Relaxed structures: Fm-3m TiC(100) on I4/mcm Hf2Si(001)

9 cells of TiC(100) on 2 of Hf2Si(001), with [01-1] along [110]; the film is strained by +0.8% and +0.8% in the plane and −0.1% along its normal. The learned potential PET-MAD placed the film on the substrate, for up to three pairs of terminations. DFT then relaxed up to 6 Å on each side of the interface, with the rest of the substrate held and the rest of the film rigid, and the same atoms of each slab alone.

The interface (54 C, 40 Hf, 20 Si and 54 Ti atoms), relaxed in r2SCAN+rVV10:
168
Lattice="6.5379 6.5379 0 -6.5379 6.5379 0 0 0 38.4" pbc="T T F"
Si -0.002 0.005 6.953
Si -3.267 3.27 6.952
Si -0.002 6.543 6.953
Si -3.266 9.808 6.952
Hf -1.093 2.179 8.097
Hf 1.094 4.365 8.088
Hf -2.176 5.445 8.09
Hf 4.362 5.445 8.09
Hf -4.364 7.632 8.091
Hf 2.174 7.632 8.091
Hf -1.093 8.716 8.097
Hf 1.094 10.903 8.088
Si 0 0 9.402
Si -3.271 3.271 9.402
Si 3.267 3.271 9.402
Si 0 6.537 9.402
Hf 1.018 2.25 10.676
Hf -1.019 4.287 10.675
Hf -4.289 5.52 10.677
Hf 2.249 5.52 10.677
Hf -2.252 7.557 10.674
Hf 4.286 7.557 10.674
Hf 1.018 8.788 10.676
Hf -1.019 10.824 10.675
Si 0 0 11.987
Si -3.269 3.269 11.987
Si 3.269 3.269 11.987
Si 0 6.538 11.987
Hf -1.023 2.246 13.276
Hf 1.023 4.292 13.276
Hf -2.246 5.515 13.276
Hf 4.292 5.515 13.276
Hf -4.292 7.561 13.276
Hf 2.246 7.561 13.276
Hf -1.023 8.784 13.276
Hf 1.023 10.829 13.276
Si 0 6.538 14.541
Si 0 0 14.559
Si -3.269 3.269 14.563
Si 3.269 3.269 14.563
Hf 0.999 2.269 15.837
Hf -4.269 5.539 15.837
Hf 4.269 7.537 15.837
Hf -0.999 10.807 15.837
Hf -1.056 4.323 15.871
Hf 2.215 5.481 15.871
Hf -2.215 7.594 15.871
Hf 1.057 8.753 15.871
Si 0.001 0 17.055
Si -3.268 3.269 17.156
Si 3.269 3.269 17.157
Si 0 6.538 17.226
Hf 0.758 4.216 18.384
Hf -2.321 5.78 18.384
Hf 2.322 7.296 18.384
Hf -0.758 8.859 18.385
Hf -1.305 1.98 18.495
Hf 4.559 5.234 18.495
Hf -4.557 7.843 18.495
Hf 1.306 11.095 18.495
C -0.001 0 20.114
C -2.143 2.188 20.644
C 0.041 4.34 20.582
C 4.348 4.396 20.645
C -2.199 6.496 20.582
C 2.197 6.581 20.583
C -4.35 8.68 20.645
C -0.044 8.736 20.583
C 2.14 10.887 20.645
Ti -0.001 6.538 20.742
Ti -2.151 4.3 20.827
Ti 2.237 4.388 20.827
Ti -2.239 8.688 20.827
Ti 2.148 8.776 20.827
Ti 0.075 2.189 20.857
Ti -4.351 6.462 20.857
Ti 4.347 6.614 20.857
Ti -0.077 10.887 20.857
C -0.001 6.538 22.828
Ti -2.165 2.185 22.927
C 0.019 2.168 22.89
C -2.169 4.35 22.859
Ti 0.021 4.37 22.904
C 2.187 4.37 22.86
Ti 4.351 4.374 22.927
C -4.371 6.518 22.89
Ti -2.17 6.516 22.904
Ti 2.167 6.56 22.904
C 4.369 6.558 22.89
Ti -4.354 8.702 22.927
C -2.189 8.706 22.86
Ti -0.024 8.706 22.904
C 2.167 8.726 22.86
C -0.021 10.908 22.89
Ti 2.163 10.891 22.927
Ti -0.001 0 23.024
C -0.001 0 25.034
C -2.182 2.184 25.037
C 2.182 2.182 25.037
Ti -2.175 4.357 25.049
C 0.001 4.359 25.023
Ti 2.18 4.365 25.049
C 4.353 4.357 25.037
C -2.18 6.536 25.023
Ti -0.001 6.538 25.037
C 2.178 6.54 25.023
Ti -2.182 8.711 25.049
C -0.003 8.717 25.023
Ti 2.172 8.719 25.049
C 2.18 10.893 25.037
Ti 0.006 2.197 25.069
Ti -4.342 6.531 25.069
Ti 4.34 6.545 25.069
Ti -0.008 10.879 25.069
Ti -0.002 0.001 27.195
Ti -2.181 2.18 27.195
C -0.001 2.179 27.201
Ti 2.178 2.18 27.195
Ti -4.36 4.36 27.195
C -2.18 4.358 27.201
Ti -0.002 4.36 27.195
C 2.179 4.358 27.201
Ti 4.357 4.36 27.195
C -4.359 6.537 27.201
Ti -2.181 6.539 27.195
C -0.001 6.537 27.201
Ti 2.178 6.539 27.195
C 4.358 6.537 27.201
C -2.18 8.717 27.201
Ti -0.002 8.718 27.195
C 2.179 8.717 27.201
C -0.001 10.896 27.201
Ti -0.002 2.18 29.333
C 2.177 2.179 29.348
Ti -2.181 4.359 29.333
C -0.002 4.358 29.348
Ti 2.178 4.359 29.333
C 4.356 4.358 29.348
Ti -4.36 6.539 29.333
C -2.182 6.537 29.348
Ti -0.002 6.539 29.333
C 2.177 6.537 29.348
Ti 4.357 6.539 29.333
C 6.536 6.537 29.348
Ti -2.181 8.718 29.333
C -0.002 8.717 29.348
Ti 2.178 8.718 29.333
C 4.356 8.717 29.348
Ti -0.002 10.897 29.333
C 2.177 10.896 29.348
Ti 2.178 2.179 31.414
Ti -0.001 4.358 31.414
Ti 4.357 4.358 31.414
Ti -2.18 6.537 31.414
Ti 2.178 6.537 31.414
Ti 6.537 6.537 31.414
Ti -0.001 8.716 31.414
Ti 4.357 8.716 31.414
Ti 2.178 10.896 31.414
C -0.001 2.179 31.511
C -2.18 4.359 31.511
C 2.178 4.359 31.511
C -4.36 6.538 31.511
C -0.001 6.538 31.511
C 4.358 6.538 31.511
C -2.18 8.717 31.511
C 2.178 8.717 31.511
C -0.001 10.897 31.511

The strained slab of Fm-3m TiC(100) alone (54 C and 54 Ti atoms), relaxed in r2SCAN+rVV10:
108
Lattice="6.5379 6.5379 0 -6.5379 6.5379 0 0 0 24" pbc="T T F"
C 0 0.001 6.604
C -2.18 2.181 6.605
C 2.179 2.181 6.605
C -4.359 4.36 6.605
C 0 4.36 6.605
C 4.358 4.36 6.605
C -2.18 6.539 6.605
C 2.179 6.539 6.605
C 0 8.719 6.605
Ti 0 2.18 6.693
Ti -2.179 4.36 6.693
Ti 2.18 4.36 6.693
Ti -4.359 6.539 6.693
Ti 0 6.539 6.693
Ti 4.359 6.539 6.693
Ti -2.179 8.718 6.693
Ti 2.179 8.718 6.693
Ti 0 10.898 6.693
Ti 0 0.001 8.781
Ti -2.179 2.181 8.781
C 0 2.181 8.764
Ti 2.179 2.181 8.781
Ti -4.359 4.36 8.781
C -2.179 4.36 8.764
Ti 0 4.36 8.781
C 2.179 4.36 8.764
Ti 4.359 4.36 8.781
C -4.359 6.539 8.764
Ti -2.179 6.539 8.781
C 0 6.539 8.764
Ti 2.179 6.539 8.781
C 4.359 6.539 8.764
C -2.179 8.718 8.764
Ti 0 8.719 8.781
C 2.179 8.719 8.764
C 0 10.898 8.764
C 0 0.001 10.916
C -2.179 2.18 10.916
Ti 0 2.181 10.928
C 2.179 2.181 10.916
C -4.359 4.36 10.916
Ti -2.179 4.36 10.928
C 0 4.36 10.916
Ti 2.179 4.36 10.928
C 4.359 4.36 10.916
Ti -4.358 6.539 10.928
C -2.179 6.539 10.916
Ti 0 6.539 10.928
C 2.179 6.539 10.916
Ti 4.359 6.539 10.928
Ti -2.179 8.718 10.928
C 0 8.719 10.916
Ti 2.179 8.719 10.928
Ti 0 10.898 10.928
Ti 0 0.002 13.077
Ti -2.179 2.181 13.077
C 0.001 2.18 13.083
Ti 2.179 2.181 13.077
Ti -4.359 4.361 13.077
C -2.179 4.359 13.083
Ti 0 4.361 13.077
C 2.18 4.359 13.083
Ti 4.358 4.361 13.077
C -4.358 6.538 13.083
Ti -2.179 6.54 13.077
C 0.001 6.538 13.083
Ti 2.179 6.54 13.077
C 4.359 6.538 13.083
C -2.179 8.717 13.083
Ti 0 8.719 13.077
C 2.18 8.718 13.083
C 0.001 10.897 13.083
C -0.001 0 15.23
C -2.18 2.18 15.23
Ti 0 2.181 15.215
C 2.179 2.18 15.23
C -4.359 4.359 15.23
Ti -2.179 4.36 15.215
C -0.001 4.359 15.23
Ti 2.179 4.36 15.215
C 4.358 4.359 15.23
Ti -4.359 6.54 15.215
C -2.18 6.538 15.23
Ti 0 6.54 15.215
C 2.179 6.538 15.23
Ti 4.358 6.54 15.215
Ti -2.18 8.719 15.215
C -0.001 8.718 15.23
Ti 2.179 8.719 15.215
Ti 0 10.898 15.215
Ti 0 0 17.296
Ti -2.179 2.179 17.296
Ti 2.18 2.179 17.296
Ti -4.358 4.359 17.296
Ti 0 4.359 17.296
Ti 4.359 4.359 17.296
Ti -2.179 6.538 17.296
Ti 2.18 6.538 17.296
Ti 0 8.717 17.296
C 0 2.18 17.393
C -2.179 4.36 17.393
C 2.18 4.36 17.393
C -4.358 6.539 17.393
C 0 6.539 17.393
C 4.359 6.539 17.393
C -2.179 8.718 17.393
C 2.18 8.718 17.393
C 0 10.898 17.393

The interface (54 C, 40 Hf, 20 Si and 54 Ti atoms), relaxed in r2SCAN+rVV10:
168
Lattice="6.5379 6.5379 0 -6.5379 6.5379 0 0 0 38.4" pbc="T T F"
Si -3.263 3.272 6.859
Si -3.263 9.809 6.859
Hf -1.093 2.21 8.077
Hf 1.098 4.335 8.07
Hf -2.211 5.446 8.076
Hf 4.327 5.446 8.076
Hf -4.334 7.634 8.07
Hf 2.204 7.634 8.07
Hf -1.093 8.748 8.077
Hf 1.098 10.873 8.07
Si 0.001 0 9.269
Si -3.27 3.27 9.33
Si 3.268 3.27 9.33
Si 0.001 6.538 9.269
Hf 1.019 2.244 10.574
Hf -1.017 4.294 10.573
Hf -4.294 5.521 10.575
Hf 2.244 5.521 10.575
Hf -2.245 7.556 10.57
Hf 4.293 7.556 10.57
Hf 1.019 8.781 10.574
Hf -1.017 10.832 10.573
Si 0.001 0 11.869
Si -3.267 3.269 11.903
Si 0.001 6.538 11.869
Si -3.267 9.807 11.903
Hf -1.023 2.246 13.176
Hf 1.023 4.292 13.176
Hf -2.246 5.515 13.176
Hf 4.292 5.515 13.176
Hf -4.292 7.561 13.176
Hf 2.246 7.561 13.176
Hf -1.023 8.784 13.176
Hf 1.023 10.829 13.176
Si -3.269 3.269 14.434
Si 3.269 3.269 14.434
Si 0 6.538 14.427
Si 0 0 14.456
Hf -1.004 4.269 15.714
Hf 2.269 5.535 15.714
Hf -2.269 7.542 15.714
Hf 1.004 8.807 15.714
Hf 1.041 2.209 15.772
Hf -4.329 5.497 15.772
Hf 4.329 7.58 15.772
Hf -1.042 10.867 15.773
Si 0 6.538 16.872
Si -3.269 3.269 16.958
Si 3.269 3.269 16.958
Si 0 0.001 17.178
Hf -0.861 2.319 18.366
Hf 1.142 4.589 18.369
Hf -1.951 5.397 18.369
Hf 4.22 5.679 18.365
Hf -4.221 7.399 18.366
Hf 1.948 7.681 18.369
Hf -1.142 8.488 18.369
Hf 0.859 10.759 18.365
Si -3.27 3.271 19.262
Si 3.269 3.27 19.262
C -0.001 6.54 20.044
C 2.147 4.304 20.627
C -2.237 4.393 20.627
C 2.235 8.688 20.628
C -2.149 8.777 20.627
C -0.088 2.176 20.657
C 4.364 6.453 20.656
C -4.366 6.628 20.657
C 0.086 10.905 20.657
Ti -0.001 0.003 20.828
Ti -0.102 4.334 20.866
Ti 2.205 6.44 20.866
Ti -2.208 6.642 20.866
Ti 0.1 8.747 20.866
Ti 2.006 2.178 20.982
Ti -4.364 4.533 20.982
Ti 4.362 8.548 20.983
Ti -2.009 10.903 20.982
C -0.001 0.003 22.94
C -0.029 4.374 22.935
C 2.166 6.513 22.935
C -2.168 6.569 22.934
C 0.027 8.708 22.935
Ti -0.036 2.171 23.031
C 2.156 2.195 22.995
C -4.347 4.383 22.994
Ti -2.186 4.38 23
Ti 2.159 4.356 23
Ti 4.368 6.506 23.031
Ti -4.37 6.575 23.031
Ti -2.162 8.725 23
Ti 2.183 8.701 23
C 4.344 8.698 22.995
C -2.159 10.886 22.995
Ti 0.033 10.91 23.031
Ti -0.001 6.541 23.07
Ti -0.001 0.003 25.14
C -0.009 2.187 25.121
Ti 2.177 2.19 25.149
Ti -4.352 4.362 25.149
C -2.185 4.366 25.115
Ti -0.007 4.354 25.15
C 2.174 4.358 25.115
C -4.355 6.548 25.121
Ti -2.188 6.546 25.15
C -0.001 6.541 25.102
Ti 2.186 6.535 25.15
C 4.352 6.534 25.121
C -2.176 8.725 25.115
Ti 0.004 8.728 25.15
C 2.182 8.716 25.115
Ti 4.35 8.719 25.149
Ti -2.18 10.892 25.149
C 0.006 10.895 25.121
C -0.001 0.002 27.289
C -2.18 2.182 27.289
Ti -0.002 2.183 27.282
C 2.179 2.182 27.289
C -4.359 4.361 27.289
Ti -2.181 4.362 27.282
C -0.001 4.361 27.289
Ti 2.178 4.363 27.282
C 4.358 4.361 27.289
Ti -4.36 6.542 27.282
C -2.18 6.54 27.289
Ti -0.002 6.542 27.282
C 2.179 6.54 27.289
Ti 4.357 6.542 27.282
Ti -2.181 8.721 27.282
C -0.001 8.719 27.289
Ti 2.178 8.721 27.282
Ti -0.002 10.9 27.282
Ti -0.002 0.004 29.421
Ti -2.181 2.183 29.421
C -0.002 2.182 29.435
Ti 2.177 2.183 29.421
Ti -4.361 4.362 29.421
C -2.182 4.361 29.435
Ti -0.002 4.362 29.421
C 2.177 4.361 29.435
Ti 4.357 4.362 29.421
C -4.361 6.54 29.435
Ti -2.181 6.541 29.421
C -0.002 6.54 29.435
Ti 2.177 6.541 29.421
C 4.356 6.54 29.435
C -2.182 8.719 29.435
Ti -0.002 8.721 29.421
C 2.177 8.719 29.435
C -0.002 10.899 29.435
Ti -0.001 2.181 31.502
Ti -2.181 4.361 31.502
Ti 2.178 4.361 31.502
Ti -4.36 6.54 31.502
Ti -0.001 6.54 31.502
Ti 4.357 6.54 31.502
Ti -2.181 8.719 31.502
Ti 2.178 8.719 31.502
Ti -0.001 10.899 31.502
C -0.001 0.003 31.598
C -2.181 2.182 31.598
C 2.178 2.182 31.598
C -4.36 4.362 31.598
C -0.001 4.362 31.598
C 4.357 4.362 31.598
C -2.181 6.541 31.598
C 2.178 6.541 31.598
C -0.001 8.72 31.598

The interface (54 C, 40 Hf, 20 Si and 54 Ti atoms), relaxed in r2SCAN+rVV10:
168
Lattice="6.5379 6.5379 0 -6.5379 6.5379 0 0 0 38.4" pbc="T T F"
Hf 1.061 2.208 7.225
Hf -1.063 4.332 7.225
Hf -4.329 5.481 7.228
Hf 2.209 5.481 7.228
Hf -2.206 7.6 7.222
Hf 4.332 7.6 7.222
Hf 1.061 8.745 7.225
Hf -1.063 10.87 7.225
Si -0.001 0 8.445
Si -3.268 3.268 8.444
Si -0.001 6.538 8.445
Si -3.268 9.806 8.444
Hf -1.027 2.243 9.703
Hf 1.025 4.297 9.7
Hf -2.242 5.51 9.701
Hf 4.296 5.51 9.701
Hf -4.295 7.565 9.7
Hf 2.243 7.565 9.7
Hf -1.027 8.781 9.703
Hf 1.025 10.835 9.7
Si -3.268 3.268 11.01
Si -6.536 6.538 11.01
Si 0.002 6.538 11.01
Si -3.268 9.806 11.01
Hf 1.023 2.246 12.309
Hf -1.023 4.292 12.309
Hf -4.292 5.515 12.309
Hf 2.246 5.515 12.309
Hf -2.246 7.561 12.309
Hf 4.292 7.561 12.309
Hf 1.023 8.784 12.309
Hf -1.023 10.829 12.309
Si 3.289 3.302 13.593
Si 6.505 6.518 13.593
Si 0.034 6.558 13.593
Si 3.249 9.774 13.593
Hf -2.235 5.505 14.808
Hf -4.302 7.572 14.808
Hf -1.055 2.214 14.911
Hf 1.055 4.324 14.91
Hf 4.301 5.507 14.931
Hf 2.238 7.57 14.931
Hf -0.997 8.81 14.878
Hf 0.999 10.806 14.879
Si 3.297 3.348 16.155
Si 6.462 6.511 16.156
Si 0.079 6.566 16.155
Si 3.242 9.73 16.156
Hf -4.281 5.526 17.149
Hf -2.253 7.554 17.147
Hf 1.052 2.22 17.181
Hf -1.048 4.32 17.181
Hf 4.491 7.76 17.948
Hf 2.04 5.309 17.954
Hf 1.156 8.657 17.967
Hf -1.15 10.963 17.967
Si -3.167 3.734 18.676
Si -0.461 6.442 18.677
Si -6.073 6.64 18.676
Si -3.365 9.346 18.677
C 3.275 6.543 20.215
C 1.096 8.72 20.305
C -1.086 10.903 20.305
C -1.144 2.124 20.372
C 1.157 4.426 20.371
Ti -1.084 8.723 20.421
Ti 1.094 10.901 20.42
Ti 1.066 2.214 20.462
C -3.249 4.341 20.459
Ti -1.055 4.335 20.463
Ti -3.264 6.543 20.47
C -1.062 6.529 20.46
C -5.466 6.557 20.459
C -3.278 8.744 20.46
Ti 3.292 4.423 20.588
Ti 5.394 6.527 20.589
Ti 1.154 6.561 20.588
Ti 3.258 8.663 20.589
C -3.264 6.543 22.53
C -1.077 8.729 22.55
C 1.088 10.895 22.55
Ti -1.083 2.186 22.625
C 1.084 2.196 22.554
Ti -3.268 4.355 22.595
C -1.073 4.353 22.554
Ti 1.095 4.364 22.624
C 3.285 4.372 22.617
Ti -5.452 6.538 22.595
Ti -1.075 6.548 22.595
C 5.446 6.533 22.617
C 1.103 6.554 22.617
Ti -3.259 8.731 22.595
Ti 1.079 8.739 22.615
C 3.264 8.715 22.617
Ti -1.067 10.886 22.615
Ti 3.275 6.543 22.696
C -1.084 2.185 24.739
C -3.262 4.368 24.739
C 1.095 4.364 24.739
C -5.439 6.545 24.739
Ti -3.263 6.543 24.746
C -1.088 6.542 24.739
C -3.265 8.719 24.739
Ti -1.085 8.722 24.746
C 1.091 8.727 24.741
C -1.08 10.898 24.741
Ti 1.097 10.903 24.746
Ti 1.099 2.181 24.751
Ti -1.087 4.368 24.751
Ti 3.277 4.354 24.768
Ti 1.085 6.546 24.768
C 3.275 6.544 24.752
Ti 5.465 6.541 24.768
Ti 3.272 8.733 24.768
Ti -1.084 2.186 26.901
C 1.096 2.184 26.907
Ti -3.264 4.365 26.901
C -1.083 4.364 26.907
Ti 1.095 4.365 26.901
C 3.275 4.364 26.907
Ti -5.443 6.545 26.901
C -3.263 6.543 26.907
Ti -1.084 6.545 26.901
C 1.096 6.543 26.907
Ti 3.274 6.545 26.901
C 5.455 6.543 26.907
Ti -3.264 8.724 26.901
C -1.083 8.722 26.907
Ti 1.095 8.724 26.901
C 3.275 8.722 26.907
Ti -1.084 10.903 26.901
C 1.096 10.901 26.907
Ti 1.095 2.186 29.039
Ti -1.084 4.365 29.039
Ti 3.274 4.365 29.039
Ti -3.264 6.544 29.039
Ti 1.095 6.544 29.039
Ti 5.454 6.544 29.039
Ti -1.084 8.723 29.039
Ti 3.274 8.723 29.039
Ti 1.095 10.903 29.039
C -1.085 2.184 29.054
C -3.264 4.364 29.054
C 1.094 4.364 29.054
C -5.444 6.543 29.054
C -1.085 6.543 29.054
C 3.274 6.543 29.054
C -3.264 8.722 29.054
C 1.094 8.722 29.054
C -1.085 10.902 29.054
Ti -1.084 2.184 31.12
Ti -3.263 4.363 31.12
Ti 1.096 4.363 31.12
Ti -5.442 6.543 31.12
Ti -1.084 6.543 31.12
Ti 3.275 6.543 31.12
Ti -3.263 8.722 31.12
Ti 1.095 8.722 31.12
Ti -1.084 10.901 31.12
C 1.096 2.185 31.217
C -1.084 4.364 31.217
C 3.275 4.364 31.217
C -3.263 6.544 31.217
C 1.096 6.544 31.217
C 5.454 6.544 31.217
C -1.084 8.723 31.217
C 3.275 8.723 31.217
C 1.096 10.902 31.217
